Relaxed structures from a DFT study of Ti(OiPr)4 adsorbed on Ru(0001), with a full layer of H in fcc hollows

They can include metastable forms and reference structures, such as a clean host or a free molecule. Learned potentials proposed many of the starting structures, and made any amorphous part.

A slab (C12H53O4Ru100Ti), relaxed in r2SCAN+rVV10 with the first 50 atoms held:
170
Lattice="13.485 0 0 -6.7425 11.6784 0 0 0 31" pbc="T T F"
Ru 0 1.557 5
Ru 2.697 1.557 5
Ru 5.394 1.557 5
Ru 8.091 1.557 5
Ru 10.788 1.557 5
Ru -1.349 3.893 5
Ru 1.349 3.893 5
Ru 4.045 3.893 5
Ru 6.742 3.893 5
Ru 9.44 3.893 5
Ru -2.697 6.229 5
Ru 0 6.229 5
Ru 2.697 6.229 5
Ru 5.394 6.229 5
Ru 8.091 6.229 5
Ru -4.045 8.564 5
Ru -1.349 8.564 5
Ru 1.349 8.564 5
Ru 4.045 8.564 5
Ru 6.742 8.564 5
Ru -5.394 10.9 5
Ru -2.697 10.9 5
Ru 0 10.9 5
Ru 2.697 10.9 5
Ru 5.394 10.9 5
Ru 1.349 0.779 7.126
Ru 4.045 0.779 7.126
Ru 6.742 0.779 7.126
Ru 9.44 0.779 7.126
Ru 12.136 0.779 7.126
Ru 0 3.114 7.126
Ru 2.697 3.114 7.126
Ru 5.394 3.114 7.126
Ru 8.091 3.114 7.126
Ru 10.788 3.114 7.126
Ru -1.349 5.45 7.126
Ru 1.349 5.45 7.126
Ru 4.045 5.45 7.126
Ru 6.742 5.45 7.126
Ru 9.44 5.45 7.126
Ru -2.697 7.786 7.126
Ru 0 7.786 7.126
Ru 2.697 7.786 7.126
Ru 5.394 7.786 7.126
Ru 8.091 7.786 7.126
Ru -4.045 10.121 7.126
Ru -1.349 10.121 7.126
Ru 1.349 10.121 7.126
Ru 4.045 10.121 7.126
Ru 6.742 10.121 7.126
Ru 0.002 1.554 9.237
Ru 2.7 1.556 9.233
Ru 5.397 1.556 9.235
Ru 8.093 1.556 9.232
Ru 10.791 1.555 9.237
Ru -1.346 3.891 9.236
Ru 1.352 3.891 9.232
Ru 4.048 3.891 9.235
Ru 6.745 3.891 9.234
Ru 9.442 3.891 9.233
Ru -2.695 6.227 9.235
Ru 0.003 6.227 9.235
Ru 2.7 6.227 9.235
Ru 5.397 6.227 9.232
Ru 8.093 6.226 9.231
Ru -4.042 8.563 9.236
Ru -1.346 8.563 9.235
Ru 1.351 8.562 9.236
Ru 4.049 8.563 9.236
Ru 6.745 8.563 9.235
Ru -5.391 10.899 9.236
Ru -2.694 10.899 9.234
Ru 0.002 10.899 9.232
Ru 2.701 10.898 9.236
Ru 5.397 10.899 9.238
Ru 1.347 0.779 11.348
Ru 4.046 0.779 11.346
Ru 6.743 0.779 11.346
Ru 9.44 0.775 11.346
Ru 0.003 3.115 11.346
Ru 2.697 3.114 11.346
Ru 5.395 3.114 11.347
Ru 8.09 3.114 11.346
Ru 10.789 3.114 11.346
Ru -1.348 5.45 11.348
Ru 1.349 5.449 11.347
Ru 4.046 5.449 11.346
Ru 6.743 5.449 11.346
Ru 9.439 5.449 11.347
Ru -2.696 7.786 11.348
Ru 0.001 7.785 11.347
Ru 2.697 7.786 11.346
Ru 5.396 7.787 11.346
Ru 8.091 7.783 11.344
Ru -4.044 10.121 11.345
Ru -1.348 10.121 11.347
Ru 1.347 10.122 11.346
Ru 6.739 10.122 11.349
Ru 12.138 0.775 11.351
Ru 4.048 10.124 11.35
H 0.021 0.008 12.373
H 2.694 0.011 12.375
H 5.391 0.001 12.381
H 10.763 0.009 12.372
H 1.342 2.334 12.384
H 4.045 2.335 12.38
H 6.744 2.336 12.381
H 9.429 2.33 12.369
H -1.331 2.354 12.358
H -2.7 4.679 12.38
H -0.001 4.671 12.383
H 2.697 4.674 12.381
H 5.393 4.674 12.382
H 8.091 4.67 12.382
H -4.045 7.007 12.379
H -1.35 7.008 12.382
H 1.343 7.003 12.38
H 4.052 7.004 12.37
H 6.743 7.01 12.379
H -2.692 9.34 12.381
H 0.001 9.344 12.381
H 5.396 9.323 12.373
H 8.094 9.325 12.353
H 2.676 9.352 12.361
H 1.349 11.675 12.381
H 10.913 2.619 14.13
H 3.036 8.188 14.171
H -4.504 10.244 14.18
H 5.378 7.503 14.635
H 8.133 7.955 14.612
H 9.228 0.89 14.699
O 11.87 0.918 14.672
O 4.107 9.812 14.737
O 7.041 10.339 14.743
C 11.042 2.007 15.037
C 3.548 8.557 15.074
C -5.106 10.045 15.081
Ti 5.428 10.919 15.313
C 4.642 7.569 15.439
C 8.508 8.573 15.43
C 9.673 1.516 15.477
H 4.225 6.573 15.607
H -3.932 8.31 15.61
H 9.003 2.357 15.668
H -0.775 3.192 15.706
H 1.988 0.33 15.898
H 1.754 9.455 15.859
C 11.745 2.852 16.084
C 2.515 8.737 16.171
C -4.625 10.965 16.19
H 11.143 3.727 16.341
H 7.928 8.345 16.328
H 9.755 0.921 16.392
H 2.027 7.787 16.4
H 5.155 7.891 16.351
H -3.568 10.792 16.4
H 11.914 2.265 16.99
H 2.995 9.113 17.079
H -5.197 10.784 17.105
O 5.417 10.953 17.091
H 6.736 9.157 18.493
C 5.555 10.965 18.493
H 6.409 11.615 18.73
H 10.855 0.875 18.752
H 5.004 8.9 18.765
H 3.436 10.921 18.873
C 5.849 9.557 18.984
C 4.299 11.544 19.12
H 6.018 9.556 20.063
H 4.399 11.584 20.206

A slab (C12H53O4Ru100Ti), relaxed in r2SCAN+rVV10 with the first 50 atoms held:
170
Lattice="13.485 0 0 -6.7425 11.6784 0 0 0 31" pbc="T T F"
Ru 0 1.557 5
Ru 2.697 1.557 5
Ru 5.394 1.557 5
Ru 8.091 1.557 5
Ru 10.788 1.557 5
Ru -1.349 3.893 5
Ru 1.349 3.893 5
Ru 4.045 3.893 5
Ru 6.742 3.893 5
Ru 9.44 3.893 5
Ru -2.697 6.229 5
Ru 0 6.229 5
Ru 2.697 6.229 5
Ru 5.394 6.229 5
Ru 8.091 6.229 5
Ru -4.045 8.564 5
Ru -1.349 8.564 5
Ru 1.349 8.564 5
Ru 4.045 8.564 5
Ru 6.742 8.564 5
Ru -5.394 10.9 5
Ru -2.697 10.9 5
Ru 0 10.9 5
Ru 2.697 10.9 5
Ru 5.394 10.9 5
Ru 1.349 0.779 7.126
Ru 4.045 0.779 7.126
Ru 6.742 0.779 7.126
Ru 9.44 0.779 7.126
Ru 12.136 0.779 7.126
Ru 0 3.114 7.126
Ru 2.697 3.114 7.126
Ru 5.394 3.114 7.126
Ru 8.091 3.114 7.126
Ru 10.788 3.114 7.126
Ru -1.349 5.45 7.126
Ru 1.349 5.45 7.126
Ru 4.045 5.45 7.126
Ru 6.742 5.45 7.126
Ru 9.44 5.45 7.126
Ru -2.697 7.786 7.126
Ru 0 7.786 7.126
Ru 2.697 7.786 7.126
Ru 5.394 7.786 7.126
Ru 8.091 7.786 7.126
Ru -4.045 10.121 7.126
Ru -1.349 10.121 7.126
Ru 1.349 10.121 7.126
Ru 4.045 10.121 7.126
Ru 6.742 10.121 7.126
Ru 0.003 1.555 9.234
Ru 2.7 1.556 9.234
Ru 5.397 1.556 9.233
Ru 8.094 1.556 9.235
Ru 10.79 1.555 9.239
Ru -1.345 3.891 9.235
Ru 1.351 3.891 9.235
Ru 4.048 3.891 9.234
Ru 6.745 3.891 9.234
Ru 9.441 3.891 9.232
Ru -2.694 6.227 9.235
Ru 0.003 6.226 9.235
Ru 2.7 6.227 9.234
Ru 5.396 6.227 9.234
Ru 8.093 6.227 9.235
Ru -4.043 8.563 9.235
Ru -1.345 8.563 9.235
Ru 1.352 8.561 9.231
Ru 4.048 8.563 9.235
Ru 6.745 8.562 9.234
Ru -5.391 10.899 9.231
Ru -2.694 10.899 9.235
Ru 0.003 10.899 9.235
Ru 2.7 10.899 9.239
Ru 5.397 10.899 9.239
Ru 1.348 0.775 11.345
Ru 4.047 0.779 11.347
Ru 6.742 0.778 11.345
Ru 12.137 0.777 11.349
Ru -0.001 3.114 11.346
Ru 2.698 3.115 11.346
Ru 5.393 3.114 11.346
Ru 8.095 3.115 11.347
Ru 10.784 3.115 11.347
Ru -1.348 5.449 11.347
Ru 1.349 5.449 11.347
Ru 4.046 5.449 11.346
Ru 9.44 5.45 11.346
Ru 6.742 5.45 11.347
Ru -2.697 7.785 11.346
Ru 0 7.785 11.345
Ru 2.695 7.788 11.348
Ru 5.395 7.785 11.346
Ru 8.091 7.784 11.347
Ru -4.044 10.121 11.346
Ru -1.349 10.121 11.347
Ru 1.351 10.116 11.346
Ru 4.044 10.122 11.348
Ru 6.746 10.124 11.345
Ru 9.441 0.78 11.35
H 2.7 0 12.378
H 10.794 0 12.356
H 1.355 2.33 12.371
H 4.045 2.335 12.383
H 6.746 2.35 12.371
H 9.437 2.361 12.382
H 12.118 2.351 12.361
H -2.696 4.672 12.382
H -0.001 4.676 12.381
H 2.695 4.671 12.383
H 5.393 4.673 12.382
H 8.089 4.671 12.381
H -4.047 7.008 12.38
H -1.349 7.007 12.38
H 1.348 7.007 12.381
H 4.033 7.005 12.373
H 6.745 7.006 12.382
H -5.392 9.341 12.378
H -2.698 9.344 12.381
H -0.004 9.343 12.379
H 2.679 9.335 12.385
H 5.418 9.349 12.354
H -6.731 11.667 12.379
H -1.354 11.676 12.381
H 1.338 11.651 12.351
H 7.264 0.987 14.133
H -0.159 2.634 14.197
H 4.929 8.189 14.182
H 1.251 0.632 14.584
O 9.209 0.723 14.629
O 12.151 1.077 14.735
H 6.846 9.689 14.661
O 4.23 10.012 14.718
H 0.881 10.291 14.73
C 7.852 0.735 15.03
C -0.332 2.007 15.086
C 4.914 8.828 15.079
Ti 10.77 0.049 15.284
C 0.956 1.274 15.416
C 6.349 9.143 15.466
C 0.681 11.034 15.505
H 1.765 1.983 15.608
H 7.944 2.791 15.661
H 6.91 8.226 15.66
H -0.387 11.018 15.734
H 3.123 7.906 15.841
H -1.749 3.39 15.938
C 7.633 1.825 16.064
C -0.813 2.902 16.215
C 4.145 8.106 16.17
H 0.819 0.648 16.303
H 6.58 1.886 16.345
H -0.072 3.674 16.433
H 4.625 7.156 16.416
H 6.37 9.762 16.369
H 1.236 10.752 16.405
H 8.224 1.617 16.96
O 10.71 0.061 17.06
H -0.98 2.313 17.121
H 4.105 8.722 17.072
H 12.946 0.106 18.452
C 10.787 0.184 18.462
H 10.75 1.258 18.697
H 5.415 10.223 18.734
H 1.917 11.603 18.735
H 2.859 10.108 18.85
C 5.366 11.292 18.949
C 2.85 11.172 19.097
H 5.47 11.435 20.026
H 2.882 11.277 20.183

A slab (C12H53O4Ru100Ti), relaxed in r2SCAN+rVV10 with the first 50 atoms held:
170
Lattice="13.485 0 0 -6.7425 11.6784 0 0 0 31" pbc="T T F"
Ru 0 1.557 5
Ru 2.697 1.557 5
Ru 5.394 1.557 5
Ru 8.091 1.557 5
Ru 10.788 1.557 5
Ru -1.349 3.893 5
Ru 1.349 3.893 5
Ru 4.045 3.893 5
Ru 6.742 3.893 5
Ru 9.44 3.893 5
Ru -2.697 6.229 5
Ru 0 6.229 5
Ru 2.697 6.229 5
Ru 5.394 6.229 5
Ru 8.091 6.229 5
Ru -4.045 8.564 5
Ru -1.349 8.564 5
Ru 1.349 8.564 5
Ru 4.045 8.564 5
Ru 6.742 8.564 5
Ru -5.394 10.9 5
Ru -2.697 10.9 5
Ru 0 10.9 5
Ru 2.697 10.9 5
Ru 5.394 10.9 5
Ru 1.349 0.779 7.126
Ru 4.045 0.779 7.126
Ru 6.742 0.779 7.126
Ru 9.44 0.779 7.126
Ru 12.136 0.779 7.126
Ru 0 3.114 7.126
Ru 2.697 3.114 7.126
Ru 5.394 3.114 7.126
Ru 8.091 3.114 7.126
Ru 10.788 3.114 7.126
Ru -1.349 5.45 7.126
Ru 1.349 5.45 7.126
Ru 4.045 5.45 7.126
Ru 6.742 5.45 7.126
Ru 9.44 5.45 7.126
Ru -2.697 7.786 7.126
Ru 0 7.786 7.126
Ru 2.697 7.786 7.126
Ru 5.394 7.786 7.126
Ru 8.091 7.786 7.126
Ru -4.045 10.121 7.126
Ru -1.349 10.121 7.126
Ru 1.349 10.121 7.126
Ru 4.045 10.121 7.126
Ru 6.742 10.121 7.126
Ru 0.002 1.556 9.237
Ru 2.7 1.556 9.234
Ru 5.396 1.556 9.231
Ru 8.095 1.556 9.235
Ru 10.792 1.555 9.238
Ru -1.346 3.891 9.233
Ru 1.351 3.891 9.233
Ru 4.049 3.892 9.235
Ru 6.745 3.891 9.235
Ru 9.442 3.89 9.233
Ru -2.694 6.227 9.235
Ru 0.004 6.227 9.232
Ru 2.7 6.227 9.235
Ru 5.396 6.227 9.235
Ru 8.094 6.227 9.235
Ru -4.043 8.562 9.235
Ru -1.346 8.562 9.236
Ru 1.352 8.563 9.235
Ru 4.049 8.562 9.232
Ru 6.745 8.561 9.23
Ru -5.391 10.899 9.237
Ru -2.694 10.899 9.235
Ru 0.002 10.898 9.235
Ru 2.7 10.899 9.238
Ru 5.397 10.9 9.239
Ru 1.349 0.778 11.346
Ru 4.046 0.779 11.347
Ru 6.741 0.78 11.345
Ru -0.002 3.116 11.347
Ru 2.697 3.115 11.346
Ru 5.394 3.114 11.346
Ru 8.092 3.111 11.344
Ru 10.792 3.11 11.347
Ru 1.349 5.45 11.346
Ru 4.046 5.449 11.347
Ru 6.742 5.45 11.346
Ru -1.347 5.45 11.345
Ru 9.439 5.451 11.345
Ru -2.697 7.785 11.348
Ru 0.001 7.785 11.347
Ru 2.698 7.785 11.346
Ru 5.394 7.786 11.346
Ru 8.092 7.784 11.347
Ru -4.045 10.121 11.348
Ru -1.348 10.12 11.347
Ru 1.348 10.121 11.345
Ru 4.048 10.121 11.347
Ru 6.743 10.117 11.346
Ru 9.443 0.781 11.35
Ru 12.132 0.779 11.354
H 6.752 11.645 12.35
H 5.397 0.001 12.383
H 8.071 0.018 12.357
H 4.041 2.336 12.381
H 6.74 2.33 12.377
H 9.447 2.349 12.382
H -1.346 2.372 12.377
H 1.343 2.354 12.37
H -2.683 4.673 12.365
H -0.002 4.673 12.382
H 2.696 4.671 12.381
H 5.396 4.671 12.382
H 8.078 4.673 12.369
H -1.349 7.006 12.381
H 1.35 7.011 12.382
H 4.044 7.008 12.381
H 6.741 7.005 12.381
H 9.437 7.007 12.383
H -5.395 9.344 12.382
H -2.698 9.343 12.381
H -0.013 9.334 12.378
H 2.708 9.337 12.368
H 5.395 9.35 12.385
H 4.032 11.647 12.368
H -4.037 11.675 12.38
H 0.868 0.938 14.042
H 9.546 4.383 14.147
H 1.522 10.402 14.073
O 12.392 0.88 14.554
O 9.508 0.186 14.714
H 7.862 2.641 14.671
H 3.638 9.381 14.849
C 0.263 0.935 14.963
C 1.972 10.735 15.023
H 0.247 3.086 15.105
C 9.453 4.006 15.174
H 7.305 4.244 15.18
H 7.146 10.475 15.156
O 10.405 2.971 15.321
Ti 10.814 1.222 15.418
C 8.048 3.464 15.365
H 6.993 0.253 15.525
C 2.841 9.611 15.559
C 0.547 2.227 15.71
H 2.247 8.708 15.715
C -6.128 11.365 15.752
H 1.612 2.316 15.936
H -2.67 5.471 15.974
H 9.121 5.987 15.95
C 0.851 11.133 15.966
H -5.068 11.363 16.015
C 9.787 5.14 16.127
H 0.199 10.281 16.168
H 7.92 3.093 16.386
H 3.294 9.905 16.509
H -0.009 2.256 16.652
H 6.764 11.318 16.669
H 1.266 11.489 16.912
O 11.054 0.767 17.131
H 9.673 4.817 17.164
H 11.34 3.176 18.196
C 11.238 1.042 18.503
H 9.731 2.573 18.613
H 12.313 0.944 18.71
C 10.799 2.46 18.816
H 9.411 0.086 19.126
H 4.065 10.677 19.051
C 10.483 0.005 19.318
H 10.981 2.697 19.866
H 10.657 0.156 20.385

A slab (C12H53O4Ru100Ti), relaxed in r2SCAN+rVV10 with the first 50 atoms held:
170
Lattice="13.485 0 0 -6.7425 11.6784 0 0 0 31" pbc="T T F"
Ru 0 1.557 5
Ru 2.697 1.557 5
Ru 5.394 1.557 5
Ru 8.091 1.557 5
Ru 10.788 1.557 5
Ru -1.349 3.893 5
Ru 1.349 3.893 5
Ru 4.045 3.893 5
Ru 6.742 3.893 5
Ru 9.44 3.893 5
Ru -2.697 6.229 5
Ru 0 6.229 5
Ru 2.697 6.229 5
Ru 5.394 6.229 5
Ru 8.091 6.229 5
Ru -4.045 8.564 5
Ru -1.349 8.564 5
Ru 1.349 8.564 5
Ru 4.045 8.564 5
Ru 6.742 8.564 5
Ru -5.394 10.9 5
Ru -2.697 10.9 5
Ru 0 10.9 5
Ru 2.697 10.9 5
Ru 5.394 10.9 5
Ru 1.349 0.779 7.126
Ru 4.045 0.779 7.126
Ru 6.742 0.779 7.126
Ru 9.44 0.779 7.126
Ru 12.136 0.779 7.126
Ru 0 3.114 7.126
Ru 2.697 3.114 7.126
Ru 5.394 3.114 7.126
Ru 8.091 3.114 7.126
Ru 10.788 3.114 7.126
Ru -1.349 5.45 7.126
Ru 1.349 5.45 7.126
Ru 4.045 5.45 7.126
Ru 6.742 5.45 7.126
Ru 9.44 5.45 7.126
Ru -2.697 7.786 7.126
Ru 0 7.786 7.126
Ru 2.697 7.786 7.126
Ru 5.394 7.786 7.126
Ru 8.091 7.786 7.126
Ru -4.045 10.121 7.126
Ru -1.349 10.121 7.126
Ru 1.349 10.121 7.126
Ru 4.045 10.121 7.126
Ru 6.742 10.121 7.126
Ru 0.002 1.555 9.239
Ru 2.7 1.556 9.229
Ru 5.396 1.555 9.236
Ru 8.094 1.556 9.234
Ru 10.791 1.554 9.237
Ru -1.347 3.891 9.236
Ru 1.352 3.891 9.23
Ru 4.048 3.891 9.236
Ru 6.745 3.891 9.232
Ru 9.441 3.891 9.233
Ru -2.695 6.227 9.236
Ru 0.002 6.227 9.235
Ru 2.7 6.227 9.236
Ru 5.397 6.227 9.233
Ru 8.093 6.226 9.233
Ru -4.043 8.561 9.236
Ru -1.347 8.563 9.235
Ru 1.351 8.562 9.235
Ru 4.048 8.563 9.233
Ru 6.744 8.564 9.237
Ru -5.392 10.897 9.238
Ru -2.694 10.9 9.231
Ru 0.003 10.898 9.235
Ru 2.699 10.899 9.233
Ru 5.397 10.898 9.24
Ru 1.347 0.778 11.345
Ru 4.046 0.777 11.345
Ru 6.742 0.778 11.347
Ru 9.44 0.774 11.346
Ru 0.002 3.116 11.346
Ru 2.696 3.115 11.341
Ru 5.395 3.115 11.347
Ru 8.09 3.114 11.345
Ru 10.788 3.115 11.346
Ru -1.348 5.449 11.348
Ru 1.348 5.449 11.346
Ru 4.046 5.449 11.347
Ru 6.741 5.448 11.345
Ru 9.439 5.449 11.348
Ru -2.697 7.785 11.348
Ru 0 7.785 11.346
Ru 2.697 7.786 11.346
Ru 5.39 7.788 11.346
Ru 8.092 7.785 11.345
Ru -4.042 10.121 11.346
Ru -1.349 10.121 11.347
Ru 1.348 10.121 11.346
Ru 4.046 10.121 11.349
Ru 12.136 0.776 11.352
Ru 6.739 10.123 11.352
H 0.031 0.019 12.361
H 5.391 0.002 12.382
H 8.088 -0.001 12.38
H 1.338 2.329 12.376
H 4.05 2.344 12.37
H 6.742 2.337 12.383
H 9.427 2.328 12.368
H -1.333 2.367 12.355
H -2.701 4.677 12.381
H 0 4.67 12.384
H 2.696 4.674 12.377
H 5.393 4.671 12.383
H 8.091 4.673 12.382
H -4.044 7.003 12.382
H -1.349 7.008 12.381
H 1.347 7.006 12.38
H 4.044 7.007 12.382
H 6.726 7 12.367
H -5.36 9.344 12.354
H -2.699 9.344 12.383
H -0.002 9.344 12.38
H 2.694 9.343 12.382
H 5.367 9.329 12.379
H -4.057 11.665 12.374
H 4.021 11.662 12.378
H 10.85 2.484 14.113
H 7.491 8.184 14.065
H 2.955 1.308 14.208
O 12.073 0.935 14.577
O 6.777 10.01 14.576
H 9.481 0.524 14.748
H 1.603 3.331 14.686
C 11.122 1.896 15.004
C 7.243 8.735 14.985
H 5.255 7.914 15.057
C 2.634 1.517 15.237
H 3.292 3.571 15.152
H -4.212 9.411 15.231
C 2.384 3.008 15.378
Ti 6.615 11.625 15.411
O 1.432 0.812 15.452
C 9.88 1.191 15.516
H -0.851 3.31 15.613
C 6.133 7.988 15.702
H 9.107 1.915 15.782
C -4.968 8.867 15.802
H 4.658 1.493 15.974
C 11.735 2.845 16.021
H 6.457 6.978 15.965
H 8.915 7.883 16.056
H -2.912 11.608 16.074
C 3.703 1.008 16.188
H 11.026 3.633 16.284
H 10.125 0.594 16.4
H 2.069 3.244 16.398
H 5.849 8.518 16.614
H -5.162 9.412 16.732
H 12.003 2.305 16.934
O 6.078 11.342 17.098
H 3.427 1.221 17.223
H 0.856 1.498 18.274
H -5.157 11.59 18.547
C 6.177 11.565 18.489
C 0.752 0.561 18.824
H 12.091 0.555 18.767
H 5.059 9.773 18.931
H 6.818 9.561 18.954
C 6.002 10.241 19.213
H 0.814 0.773 19.893
H 6.008 10.392 20.294

The free adsorbate (C12H28O4Ti), relaxed in r2SCAN+rVV10:
45
C12H28O4Ti
Ti 0.257 0.432 -0.651
C -0.86 -2.961 -1.532
C -1.817 -1.876 -1.071
C -2.734 -2.351 0.044
O -1.094 -0.754 -0.62
H -0.194 -2.579 -2.308
H -0.248 -3.299 -0.692
H -1.408 -3.817 -1.93
H -2.432 -1.553 -1.923
H -2.143 -2.674 0.904
H -3.397 -1.545 0.362
H -3.345 -3.191 -0.292
C 3.82 0.159 -0.384
C 3.013 -0.776 -1.268
C 2.931 -2.181 -0.695
O 1.713 -0.259 -1.46
H 3.855 1.159 -0.819
H 3.357 0.23 0.603
H 4.843 -0.205 -0.267
H 3.481 -0.823 -2.261
H 2.345 -2.828 -1.348
H 3.928 -2.612 -0.58
H 2.45 -2.154 0.286
C 0.674 -0.888 2.706
C 0.273 0.547 2.403
C -1.209 0.788 2.639
O 0.606 0.863 1.065
H 0.461 -1.139 3.747
H 0.114 -1.57 2.061
H 1.74 -1.034 2.526
H 0.855 1.226 3.041
H -1.796 0.133 1.991
H -1.468 1.823 2.414
H -1.474 0.583 3.678
C -0.514 4.023 -0.462
C -1.1 3.021 -1.443
C -2.489 2.557 -1.033
O -0.23 1.915 -1.572
H -1.15 4.907 -0.385
H 0.48 4.333 -0.783
H -0.427 3.566 0.527
H -1.161 3.488 -2.436
H -3.185 3.398 -1.002
H -2.867 1.816 -1.738
H -2.456 2.1 -0.041

A slab (C12H53O4Ru100Ti), relaxed in rev-vdW-DF2 with the first 50 atoms held:
170
Lattice="13.5565 0 0 -6.7782 11.7403 0 0 0 31.1643" pbc="T T F"
Ru 0 1.565 5.027
Ru 2.711 1.565 5.027
Ru 5.423 1.565 5.027
Ru 8.134 1.565 5.027
Ru 10.845 1.565 5.027
Ru -1.356 3.914 5.027
Ru 1.356 3.914 5.027
Ru 4.066 3.914 5.027
Ru 6.778 3.914 5.027
Ru 9.49 3.914 5.027
Ru -2.711 6.262 5.027
Ru 0 6.262 5.027
Ru 2.711 6.262 5.027
Ru 5.423 6.262 5.027
Ru 8.134 6.262 5.027
Ru -4.066 8.609 5.027
Ru -1.356 8.609 5.027
Ru 1.356 8.609 5.027
Ru 4.066 8.609 5.027
Ru 6.778 8.609 5.027
Ru -5.423 10.958 5.027
Ru -2.711 10.958 5.027
Ru 0 10.958 5.027
Ru 2.711 10.958 5.027
Ru 5.423 10.958 5.027
Ru 1.356 0.783 7.164
Ru 4.066 0.783 7.164
Ru 6.778 0.783 7.164
Ru 9.49 0.783 7.164
Ru 12.2 0.783 7.164
Ru 0 3.131 7.164
Ru 2.711 3.131 7.164
Ru 5.423 3.131 7.164
Ru 8.134 3.131 7.164
Ru 10.845 3.131 7.164
Ru -1.356 5.479 7.164
Ru 1.356 5.479 7.164
Ru 4.066 5.479 7.164
Ru 6.778 5.479 7.164
Ru 9.49 5.479 7.164
Ru -2.711 7.827 7.164
Ru 0 7.827 7.164
Ru 2.711 7.827 7.164
Ru 5.423 7.827 7.164
Ru 8.134 7.827 7.164
Ru -4.066 10.175 7.164
Ru -1.356 10.175 7.164
Ru 1.356 10.175 7.164
Ru 4.066 10.175 7.164
Ru 6.778 10.175 7.164
Ru 0.002 1.563 9.285
Ru 2.714 1.564 9.282
Ru 5.425 1.564 9.284
Ru 8.136 1.564 9.281
Ru 10.848 1.563 9.285
Ru -1.353 3.912 9.285
Ru 1.359 3.912 9.282
Ru 4.07 3.911 9.284
Ru 6.78 3.912 9.283
Ru 9.492 3.912 9.283
Ru -2.709 6.26 9.284
Ru 0.003 6.26 9.284
Ru 2.714 6.26 9.284
Ru 5.425 6.26 9.282
Ru 8.136 6.259 9.281
Ru -4.064 8.608 9.284
Ru -1.353 8.608 9.284
Ru 1.359 8.608 9.284
Ru 4.07 8.608 9.284
Ru 6.781 8.609 9.284
Ru -5.42 10.956 9.284
Ru -2.708 10.957 9.283
Ru 0.002 10.957 9.281
Ru 2.715 10.956 9.284
Ru 5.426 10.957 9.285
Ru 1.354 0.783 11.405
Ru 4.068 0.783 11.406
Ru 6.779 0.782 11.405
Ru 9.491 0.779 11.403
Ru 12.204 0.779 11.408
Ru 0.003 3.131 11.405
Ru 2.711 3.13 11.406
Ru 5.424 3.131 11.406
Ru 8.133 3.131 11.404
Ru 10.847 3.13 11.405
Ru -1.355 5.478 11.407
Ru 1.357 5.478 11.406
Ru 4.068 5.478 11.405
Ru 6.779 5.478 11.405
Ru 9.49 5.478 11.406
Ru -2.71 7.827 11.406
Ru 0.001 7.826 11.407
Ru 2.712 7.827 11.406
Ru 5.426 7.829 11.404
Ru 8.134 7.824 11.403
Ru -4.065 10.175 11.404
Ru -1.355 10.175 11.406
Ru 1.356 10.176 11.405
Ru 4.07 10.178 11.406
Ru 6.775 10.176 11.406
H 0.017 0.006 12.445
H 2.708 0.011 12.443
H 5.42 0.001 12.45
H 10.828 0.006 12.445
H 4.066 2.348 12.449
H 6.78 2.348 12.45
H 9.479 2.342 12.435
H -1.34 2.359 12.432
H -2.714 4.702 12.449
H -4.068 7.046 12.449
H 1.352 7.041 12.45
H 4.075 7.04 12.438
H 6.779 7.048 12.449
H -2.706 9.389 12.449
H 2.698 9.403 12.434
H 5.421 9.379 12.446
H 8.133 9.377 12.425
H 1.357 11.737 12.45
H 1.35 2.346 12.453
H -0.001 4.695 12.451
H 2.712 4.699 12.45
H 5.422 4.698 12.45
H 8.134 4.694 12.45
H -1.357 7.045 12.45
H 0.002 9.394 12.45
H 10.902 2.583 14.204
H 3.14 8.216 14.237
H -4.491 10.328 14.23
H 9.208 0.854 14.797
O 11.864 0.9 14.82
H 5.435 7.421 14.788
H 8.191 8.079 14.829
O 4.239 9.787 14.918
O 7.142 10.508 14.862
C 11.019 1.996 15.139
C 3.621 8.539 15.184
C -5.067 10.199 15.171
Ti 5.498 10.981 15.469
C 9.639 1.51 15.569
C 4.664 7.496 15.569
C -4.95 8.742 15.603
H 8.957 2.361 15.72
H 4.197 6.506 15.69
H 2.144 0.473 15.839
H -0.877 3.219 15.799
H -3.895 8.469 15.761
H 1.811 9.483 15.906
C 11.698 2.889 16.171
C 2.529 8.717 16.232
C -4.519 11.181 16.2
H 11.084 3.78 16.374
H 1.986 7.773 16.388
H -3.45 10.992 16.382
H 9.704 0.942 16.511
H 5.152 7.772 16.518
H 8.054 8.573 16.541
H 11.848 2.342 17.115
H 2.967 9.033 17.192
H -5.06 11.08 17.154
O 5.522 11.023 17.252
H 6.856 9.254 18.706
C 5.592 11.02 18.664
H 10.854 0.821 18.872
H 5.111 8.919 18.884
H 3.449 10.893 18.95
H 6.416 11.704 18.952
C 5.92 9.614 19.156
C 4.284 11.548 19.242
H 6.034 9.605 20.25
H 4.334 11.581 20.34
